Relaxed structures: P-4m2 Ga2AsP(100) [zincblende (110)] on I41/a SrZnF4(001)

4 cells of Ga2AsP(100) on 3 of SrZnF4(001), with [010] along [110]; the film is strained by +3.5% and −1.9% in the plane and −0.8% along its normal. The learned potential PET-MAD placed the film on the substrate, for up to three pairs of terminations. DFT then relaxed up to 6 Å on each side of the interface, with the rest of the substrate held and the rest of the film rigid, and the same atoms of each slab alone.

The interface (24 As, 84 F, 48 Ga, 24 P, 21 Sr and 21 Zn atoms), relaxed in r2SCAN+rVV10:
222
Lattice="5.4266 5.4266 0 -10.8533 5.4266 0 0 0 56" pbc="T T F"
F -1.057 1.279 6.718
F -4.368 4.148 6.719
F 1.059 4.148 6.719
F -6.484 6.706 6.718
F -1.057 6.706 6.718
F -4.368 9.575 6.719
Zn -5.428 5.426 7.616
Zn -0.002 5.426 7.616
Zn 5.425 5.426 7.616
Sr -2.714 2.712 7.672
Sr 2.713 2.712 7.672
Sr -2.714 8.139 7.672
F -6.794 4.487 8.624
F -1.367 4.487 8.624
F 4.059 4.487 8.624
F -9.475 6.354 8.616
F -4.049 6.354 8.616
F 1.378 6.354 8.616
F -1.389 1.826 9.585
F -4.026 3.589 9.59
F 1.401 3.589 9.59
F -6.816 7.252 9.585
F -1.389 7.252 9.585
F -4.026 9.016 9.59
Sr -8.141 5.425 10.546
Sr -2.714 5.425 10.546
Sr 2.713 5.425 10.546
Zn -5.427 2.714 10.56
Zn 0 2.714 10.56
Zn -5.427 8.14 10.56
F 0.899 1.335 11.547
F -6.324 4.092 11.548
F -0.897 4.092 11.548
F -4.527 6.761 11.547
F 0.899 6.761 11.547
F -6.324 9.519 11.548
F -1.804 1.348 12.447
F -3.623 4.079 12.447
F 1.804 4.079 12.447
F -7.23 6.774 12.447
F -1.804 6.774 12.447
F -3.623 9.505 12.447
Sr 0 0 13.45
Zn -2.713 2.713 13.45
Zn 2.713 2.713 13.45
Sr -5.427 5.427 13.45
Sr 0 5.427 13.45
Zn -2.713 8.14 13.45
F 1.348 1.803 14.453
F -6.774 3.623 14.453
F -1.348 3.623 14.453
F -4.079 7.23 14.453
F 1.348 7.23 14.453
F -6.774 9.05 14.453
F -1.348 0.91 15.335
F -4.079 4.517 15.335
F 1.348 4.517 15.335
F -6.774 6.337 15.335
F -1.348 6.337 15.335
F -4.079 9.943 15.335
Sr -5.427 2.713 16.338
Sr 0 2.713 16.338
Zn -8.14 5.427 16.338
Zn -2.713 5.427 16.338
Zn 2.713 5.427 16.338
Sr -5.427 8.14 16.338
F -7.23 4.061 17.34
F -1.804 4.061 17.34
F 3.623 4.061 17.34
F -9.05 6.792 17.34
F -3.623 6.792 17.34
F 1.804 6.792 17.34
F -0.91 1.366 18.223
F -4.517 4.061 18.223
F 0.91 4.061 18.223
F -6.337 6.792 18.223
F -0.91 6.792 18.223
F -4.517 9.488 18.223
Zn 0 0 19.225
Sr -2.713 2.713 19.225
Sr 2.713 2.713 19.225
Zn -5.427 5.427 19.225
Zn 0 5.427 19.225
Sr -2.713 8.14 19.225
F -6.792 4.517 20.228
F -1.366 4.517 20.228
F 4.061 4.517 20.228
F -9.488 6.336 20.228
F -4.061 6.337 20.228
F 1.366 6.336 20.228
F -6.806 7.218 21.01
F -4.083 9.213 20.994
F -1.289 1.826 21.204
F 1.432 3.602 21.232
F -3.942 3.401 21.277
F -1.495 7.374 21.404
Zn -5.473 8.243 21.859
Sr -2.78 5.351 22.133
Sr -8.066 5.452 22.077
Zn 0.011 2.791 22.22
Sr 2.662 5.546 22.177
Zn -5.47 2.813 22.446
F -5.803 4.716 22.672
F -4.356 7.08 22.84
F -6.325 9.58 22.966
F 0.695 6.552 23.057
F -0.965 4.087 23.241
F 0.999 1.5 23.342
F -7.135 6.928 23.905
F 1.629 4.172 24.123
F -8.588 4.403 24.187
F -1.849 1.224 24.298
F -3.617 3.643 24.319
F -0.939 8.165 24.387
F -2.652 6.223 24.53
Sr -5.137 5.735 24.699
Zn 2.425 2.586 24.754
Sr -5.369 10.474 24.923
Sr -0.291 5.657 25.032
Zn -2.76 8.171 25.206
F -4.752 8.089 25.345
Zn -2.652 2.524 25.602
F -9.236 6.709 26.033
F -7.131 9.063 25.963
F -2.095 4.431 26.446
F 0.879 7.433 26.401
P -1.447 1.28 27.489
P -2.419 7.799 27.526
P 1.141 4.07 27.592
P -5.274 5.152 27.62
Ga 3.413 4.393 27.746
Ga 0.854 1.791 27.799
Ga -5.577 2.87 27.844
Ga -2.975 5.511 27.828
As -8.733 5.882 29.425
As -6.021 8.611 29.383
Ga -3.568 8.868 29.378
Ga -6.296 6.178 29.472
Ga -2.218 2.083 29.609
As -1.928 4.478 29.709
Ga 0.448 4.812 29.684
As 0.828 7.189 29.711
Ga 3.849 4.171 31.447
P -2.657 7.941 31.441
P -1.22 1.089 31.506
Ga 1.12 1.452 31.465
Ga -5.733 2.888 31.529
P 1.499 3.795 31.53
P -5.376 5.233 31.486
Ga -3.036 5.594 31.538
Ga -2.241 2.098 33.433
As -1.937 4.51 33.434
Ga 0.472 4.812 33.433
As -8.72 5.867 33.434
Ga -6.311 6.168 33.433
As 0.777 7.224 33.434
As -6.007 8.58 33.434
Ga -3.598 8.882 33.433
P -1.251 1.127 35.373
Ga 1.101 1.494 35.374
Ga -5.683 2.851 35.374
P 1.463 3.841 35.373
Ga 3.814 4.208 35.374
P -5.321 5.197 35.373
Ga -2.969 5.564 35.374
P -2.607 7.911 35.373
Ga -2.241 2.098 37.314
As -1.937 4.51 37.315
Ga 0.472 4.812 37.314
As -8.72 5.867 37.315
Ga -6.311 6.168 37.314
As 0.777 7.224 37.315
As -6.007 8.58 37.315
Ga -3.598 8.882 37.314
P -1.251 1.127 39.254
Ga 1.101 1.494 39.255
Ga -5.683 2.851 39.255
P 1.463 3.841 39.254
Ga 3.814 4.208 39.255
P -5.321 5.197 39.254
Ga -2.969 5.564 39.255
P -2.607 7.911 39.254
Ga -2.241 2.098 41.195
As -1.937 4.51 41.196
Ga 0.472 4.812 41.195
As -8.72 5.867 41.196
Ga -6.311 6.168 41.195
As 0.777 7.224 41.196
As -6.007 8.58 41.196
Ga -3.598 8.882 41.195
P -1.251 1.127 43.135
Ga 1.101 1.494 43.136
Ga -5.683 2.851 43.136
P 1.463 3.841 43.135
Ga 3.814 4.208 43.136
P -5.321 5.197 43.135
Ga -2.969 5.564 43.136
P -2.607 7.911 43.135
Ga -2.242 2.121 45.049
Ga 0.471 4.835 45.049
Ga -6.312 6.191 45.049
Ga -3.599 8.905 45.049
As -1.951 4.543 45.1
As -8.734 5.899 45.1
As 0.762 7.256 45.1
As -6.021 8.613 45.1
P -1.244 1.121 46.984
P 1.469 3.834 46.984
P -5.314 5.191 46.984
P -2.601 7.904 46.984
Ga 1.103 1.489 47.122
Ga -5.68 2.846 47.122
Ga 3.816 4.202 47.122
Ga -2.967 5.559 47.122
Ga -2.522 2.398 48.472
Ga 0.191 5.112 48.472
Ga -6.592 6.468 48.472
Ga -3.879 9.182 48.472
As -2.029 4.617 49.21
As -8.812 5.974 49.21
As 0.684 7.331 49.21
As -6.099 8.687 49.21

The strained slab of P-4m2 Ga2AsP(100) [zincblende (110)] alone (24 As, 48 Ga and 24 P atoms), relaxed in r2SCAN+rVV10:
96
Lattice="5.4266 5.4266 0 -10.8533 5.4266 0 0 0 35.84" pbc="T T F"
P -1.382 1.238 7.057
P 1.333 3.949 7.055
P -5.45 5.306 7.055
P -2.735 8.019 7.056
Ga 0.801 1.767 7.609
Ga -5.98 3.123 7.609
Ga 3.514 4.481 7.609
Ga -3.268 5.837 7.609
Ga -2.248 2.11 9.092
As -1.944 4.518 9.126
Ga 0.465 4.823 9.088
As -8.729 5.874 9.126
Ga -6.319 6.18 9.089
As 0.769 7.231 9.127
As -6.015 8.588 9.125
Ga -3.605 8.893 9.088
P -1.284 1.149 11.071
Ga 1.068 1.511 11.08
Ga -5.715 2.868 11.08
P 1.43 3.862 11.071
Ga 3.782 4.224 11.08
P -5.355 5.218 11.071
Ga -3.003 5.581 11.08
P -2.641 7.932 11.071
Ga -2.256 2.116 13.008
As -1.952 4.528 13.009
Ga 0.457 4.829 13.008
As -8.735 5.885 13.009
Ga -6.326 6.186 13.008
As 0.762 7.241 13.009
As -6.022 8.598 13.009
Ga -3.613 8.899 13.008
P -1.266 1.145 14.948
Ga 1.086 1.512 14.949
Ga -5.697 2.869 14.949
P 1.448 3.858 14.948
Ga 3.799 4.225 14.949
P -5.336 5.215 14.948
Ga -2.984 5.582 14.949
P -2.622 7.928 14.948
Ga -2.256 2.116 16.889
As -1.952 4.528 16.89
Ga 0.457 4.829 16.889
As -8.735 5.885 16.89
Ga -6.326 6.186 16.889
As 0.762 7.241 16.89
As -6.022 8.598 16.89
Ga -3.613 8.899 16.889
P -1.266 1.145 18.829
Ga 1.086 1.512 18.83
Ga -5.697 2.869 18.83
P 1.448 3.858 18.829
Ga 3.799 4.225 18.83
P -5.336 5.215 18.829
Ga -2.984 5.582 18.83
P -2.622 7.928 18.829
Ga -2.256 2.116 20.77
As -1.952 4.528 20.771
Ga 0.457 4.829 20.77
As -8.735 5.885 20.771
Ga -6.326 6.186 20.77
As 0.762 7.241 20.771
As -6.022 8.598 20.771
Ga -3.613 8.899 20.77
P -1.266 1.145 22.71
Ga 1.086 1.512 22.711
Ga -5.697 2.869 22.711
P 1.448 3.858 22.71
Ga 3.799 4.225 22.711
P -5.336 5.215 22.71
Ga -2.984 5.582 22.711
P -2.622 7.928 22.71
Ga -2.257 2.139 24.624
Ga 0.456 4.852 24.624
Ga -6.327 6.209 24.624
Ga -3.614 8.922 24.624
As -1.966 4.56 24.676
As -8.749 5.917 24.676
As 0.747 7.274 24.676
As -6.036 8.63 24.676
P -1.259 1.139 26.56
P 1.454 3.852 26.56
P -5.329 5.209 26.56
P -2.616 7.922 26.56
Ga 1.088 1.507 26.697
Ga -5.695 2.863 26.697
Ga 3.801 4.22 26.697
Ga -2.982 5.577 26.697
Ga -2.537 2.416 28.047
Ga 0.176 5.129 28.047
Ga -6.607 6.486 28.047
Ga -3.894 9.199 28.047
As -2.044 4.635 28.785
As -8.827 5.992 28.785
As 0.67 7.348 28.785
As -6.114 8.705 28.785

The interface (24 As, 84 F, 48 Ga, 24 P, 21 Sr and 21 Zn atoms), relaxed in r2SCAN+rVV10:
222
Lattice="5.4266 5.4266 0 -10.8533 5.4266 0 0 0 56" pbc="T T F"
F -1.057 1.279 6.781
F -4.368 4.148 6.782
F 1.059 4.148 6.782
F -6.484 6.706 6.781
F -1.057 6.706 6.781
F -4.368 9.575 6.782
Sr -2.714 2.712 7.735
Sr 2.713 2.712 7.735
Zn -5.428 5.426 7.679
Zn -0.002 5.426 7.679
Zn 5.425 5.426 7.679
Sr -2.714 8.139 7.735
F -6.794 4.487 8.687
F -1.367 4.487 8.687
F 4.059 4.487 8.687
F -9.475 6.354 8.678
F -4.049 6.354 8.678
F 1.378 6.354 8.678
F -1.389 1.826 9.647
F -6.816 7.252 9.647
F -1.389 7.252 9.647
F -4.026 3.589 9.652
F 1.401 3.589 9.652
F -4.026 9.016 9.652
Zn -5.427 2.714 10.623
Zn 0 2.714 10.623
Sr -8.141 5.425 10.609
Sr -2.714 5.425 10.609
Sr 2.713 5.425 10.609
Zn -5.427 8.14 10.623
F 0.899 1.335 11.61
F -6.324 4.092 11.611
F -0.897 4.092 11.611
F -4.527 6.761 11.61
F 0.899 6.761 11.61
F -6.324 9.519 11.611
F -1.804 1.348 12.51
F -3.623 4.079 12.51
F 1.804 4.079 12.51
F -7.23 6.774 12.51
F -1.804 6.774 12.51
F -3.623 9.505 12.51
Sr 0 0 13.513
Zn -2.713 2.713 13.513
Zn 2.713 2.713 13.513
Sr -5.427 5.427 13.513
Sr 0 5.427 13.513
Zn -2.713 8.14 13.513
F 1.348 1.803 14.515
F -6.774 3.623 14.515
F -1.348 3.623 14.515
F -4.079 7.23 14.515
F 1.348 7.23 14.515
F -6.774 9.05 14.515
F -1.348 0.91 15.398
F -4.079 4.517 15.398
F 1.348 4.517 15.398
F -6.774 6.337 15.398
F -1.348 6.337 15.398
F -4.079 9.943 15.398
Sr -5.427 2.713 16.4
Sr 0 2.713 16.4
Zn -8.14 5.427 16.4
Zn -2.713 5.427 16.4
Zn 2.713 5.427 16.4
Sr -5.427 8.14 16.4
F -7.23 4.061 17.403
F -1.804 4.061 17.403
F 3.623 4.061 17.403
F -9.05 6.792 17.403
F -3.623 6.792 17.403
F 1.804 6.792 17.403
F -0.91 1.366 18.285
F -4.517 4.061 18.285
F 0.91 4.061 18.285
F -6.337 6.792 18.285
F -0.91 6.792 18.285
F -4.517 9.488 18.285
Zn 0 0 19.288
Sr -2.713 2.713 19.288
Sr 2.713 2.713 19.288
Zn -5.427 5.427 19.288
Zn 0 5.427 19.288
Sr -2.713 8.14 19.288
F -6.792 4.517 20.291
F -1.366 4.517 20.291
F 4.061 4.517 20.291
F -9.488 6.336 20.291
F -4.061 6.337 20.291
F 1.366 6.336 20.291
F -1.351 1.629 21.046
F 1.368 3.624 21.069
F -6.853 7.272 21.306
F -1.482 7.446 21.325
F -4.138 9.028 21.276
F -3.946 3.495 21.438
Zn 0.039 2.592 21.922
Sr 2.648 5.374 22.143
Sr -8.091 5.326 22.248
Sr -2.659 5.508 22.184
Zn -5.441 8.084 22.318
Zn 0.041 8.046 22.487
F 0.391 6.14 22.716
F -1.09 3.767 22.875
F 0.86 1.24 23.024
F -6.124 4.312 23.11
F -4.465 6.77 23.315
F -6.408 9.363 23.457
F 1.727 3.896 23.976
F 3.169 6.438 24.227
F -7.094 6.705 24.212
F -3.557 9.62 24.344
F -4.486 2.714 24.402
F -1.775 7.206 24.357
F -2.776 4.656 24.565
Sr -0.284 5.105 24.722
Zn -7.848 8.286 24.931
Sr -0.048 0.382 25.018
Sr -5.126 5.185 25.091
Zn -2.662 2.691 25.192
F -0.676 2.766 25.347
Zn -2.737 8.312 25.633
F 1.647 1.872 26.129
F 3.75 4.226 26.188
F -6.296 3.435 26.522
F -3.306 6.44 26.555
As -2.956 3.049 27.596
As -6.538 6.797 27.617
As -3.965 9.591 27.563
As -0.071 5.691 27.663
Ga -8.877 6.538 27.928
Ga -2.434 5.395 27.981
Ga 0.144 8.034 28.017
Ga -6.327 9.137 27.977
Ga -1.748 1.922 29.476
P 0.632 2.256 29.548
Ga 0.977 4.616 29.567
P 3.338 4.983 29.588
Ga -5.768 5.982 29.746
Ga -3.115 8.711 29.7
P -6.228 3.675 29.835
P -3.459 6.383 29.823
As -2.735 2.922 31.541
As -0.018 5.631 31.586
Ga -9.299 6.755 31.584
As -6.881 7.059 31.62
Ga -6.576 9.471 31.601
As -4.17 9.771 31.614
Ga -5.159 2.622 31.654
Ga -2.43 5.341 31.662
P 0.615 2.281 33.549
P -6.168 3.638 33.549
P 3.329 4.994 33.549
P -3.455 6.351 33.549
Ga -1.731 1.919 33.55
Ga 0.982 4.633 33.55
Ga -5.801 5.989 33.55
Ga -3.088 8.703 33.55
Ga -5.197 2.647 35.49
As -2.785 2.952 35.491
Ga -2.484 5.361 35.49
As -0.072 5.665 35.491
Ga -9.267 6.717 35.49
As -6.855 7.022 35.491
Ga -6.554 9.431 35.49
As -4.142 9.735 35.491
Ga -1.731 1.919 37.431
P 0.615 2.281 37.43
P -6.168 3.638 37.43
Ga 0.982 4.633 37.431
P 3.329 4.994 37.43
Ga -5.801 5.989 37.431
P -3.455 6.351 37.43
Ga -3.088 8.703 37.431
Ga -5.197 2.647 39.371
As -2.785 2.952 39.372
Ga -2.484 5.361 39.371
As -0.072 5.665 39.372
Ga -9.267 6.717 39.371
As -6.855 7.022 39.372
Ga -6.554 9.431 39.371
As -4.142 9.735 39.372
Ga -1.731 1.919 41.312
P 0.615 2.281 41.311
P -6.168 3.638 41.311
Ga 0.982 4.633 41.312
P 3.329 4.994 41.311
Ga -5.801 5.989 41.312
P -3.455 6.351 41.311
Ga -3.088 8.703 41.312
Ga -5.197 2.647 43.252
As -2.785 2.952 43.253
Ga -2.484 5.361 43.252
As -0.072 5.665 43.253
Ga -9.267 6.717 43.252
As -6.855 7.022 43.253
Ga -6.554 9.431 43.252
As -4.142 9.735 43.253
Ga -1.732 1.902 45.182
P 0.62 2.262 45.19
P -6.163 3.619 45.19
Ga 0.982 4.616 45.182
P 3.334 4.976 45.19
Ga -5.801 5.972 45.182
P -3.45 6.332 45.19
Ga -3.088 8.686 45.182
As -2.792 2.962 47.137
As -0.078 5.675 47.137
As -6.862 7.032 47.137
As -4.148 9.745 47.137
Ga -5.201 2.658 47.172
Ga -2.487 5.371 47.172
Ga -9.271 6.728 47.172
Ga -6.557 9.441 47.172
Ga -1.472 1.641 48.654
Ga 1.241 4.355 48.654
Ga -5.542 5.712 48.654
Ga -2.829 8.425 48.654
P 0.711 2.172 49.203
P -6.072 3.529 49.203
P 3.424 4.886 49.203
P -3.359 6.242 49.203

The strained slab of P-4m2 Ga2AsP(100) [zincblende (110)] alone (24 As, 48 Ga and 24 P atoms), relaxed in r2SCAN+rVV10:
96
Lattice="5.4266 5.4266 0 -10.8533 5.4266 0 0 0 35.84" pbc="T T F"
As -2.682 2.854 7.052
As 0.031 5.567 7.052
As -6.752 6.923 7.052
As -4.038 9.637 7.053
Ga -2.184 5.068 7.804
Ga -8.966 6.425 7.805
Ga 0.529 7.782 7.803
Ga -6.253 9.138 7.804
Ga -1.741 1.913 9.137
Ga 0.972 4.627 9.137
Ga -5.811 5.984 9.138
Ga -3.097 8.697 9.138
P 0.604 2.282 9.274
P -6.179 3.639 9.273
P 3.318 4.995 9.273
P -3.466 6.352 9.273
Ga -5.184 2.644 11.216
As -2.761 2.934 11.157
Ga -2.47 5.357 11.216
As -0.048 5.648 11.157
Ga -9.254 6.713 11.216
As -6.831 7.005 11.157
Ga -6.541 9.427 11.216
As -4.118 9.717 11.157
Ga -1.734 1.912 13.131
P 0.613 2.274 13.129
P -6.171 3.63 13.129
Ga 0.98 4.625 13.131
P 3.326 4.987 13.129
Ga -5.804 5.982 13.131
P -3.458 6.344 13.129
Ga -3.09 8.695 13.131
Ga -5.2 2.64 15.07
As -2.788 2.944 15.071
Ga -2.486 5.353 15.07
As -0.074 5.658 15.071
Ga -9.27 6.71 15.07
As -6.858 7.014 15.071
Ga -6.556 9.423 15.07
As -4.144 9.728 15.071
Ga -1.734 1.912 17.011
P 0.613 2.274 17.01
P -6.171 3.63 17.01
Ga 0.98 4.625 17.011
P 3.326 4.987 17.01
Ga -5.804 5.982 17.011
P -3.458 6.344 17.01
Ga -3.09 8.695 17.011
Ga -5.2 2.64 18.951
As -2.788 2.944 18.952
Ga -2.486 5.353 18.951
As -0.074 5.658 18.952
Ga -9.27 6.71 18.951
As -6.858 7.014 18.952
Ga -6.556 9.423 18.951
As -4.144 9.728 18.952
Ga -1.734 1.912 20.892
P 0.613 2.274 20.891
P -6.171 3.63 20.891
Ga 0.98 4.625 20.892
P 3.326 4.987 20.891
Ga -5.804 5.982 20.892
P -3.458 6.344 20.891
Ga -3.09 8.695 20.892
Ga -5.2 2.64 22.832
As -2.788 2.944 22.833
Ga -2.486 5.353 22.832
As -0.074 5.658 22.833
Ga -9.27 6.71 22.832
As -6.858 7.014 22.833
Ga -6.556 9.423 22.832
As -4.144 9.728 22.833
Ga -1.734 1.895 24.762
P 0.618 2.255 24.77
P -6.166 3.612 24.77
Ga 0.979 4.608 24.762
P 3.331 4.968 24.77
Ga -5.804 5.965 24.762
P -3.453 6.325 24.77
Ga -3.091 8.678 24.762
As -2.794 2.954 26.717
As -0.081 5.668 26.717
As -6.864 7.024 26.717
As -4.151 9.738 26.717
Ga -5.204 2.65 26.752
Ga -2.49 5.364 26.752
Ga -9.274 6.72 26.752
Ga -6.56 9.434 26.752
Ga -1.475 1.634 28.234
Ga 1.239 4.347 28.234
Ga -5.545 5.704 28.234
Ga -2.831 8.417 28.234
P 0.708 2.165 28.783
P -6.075 3.522 28.783
P 3.421 4.878 28.783
P -3.362 6.235 28.783
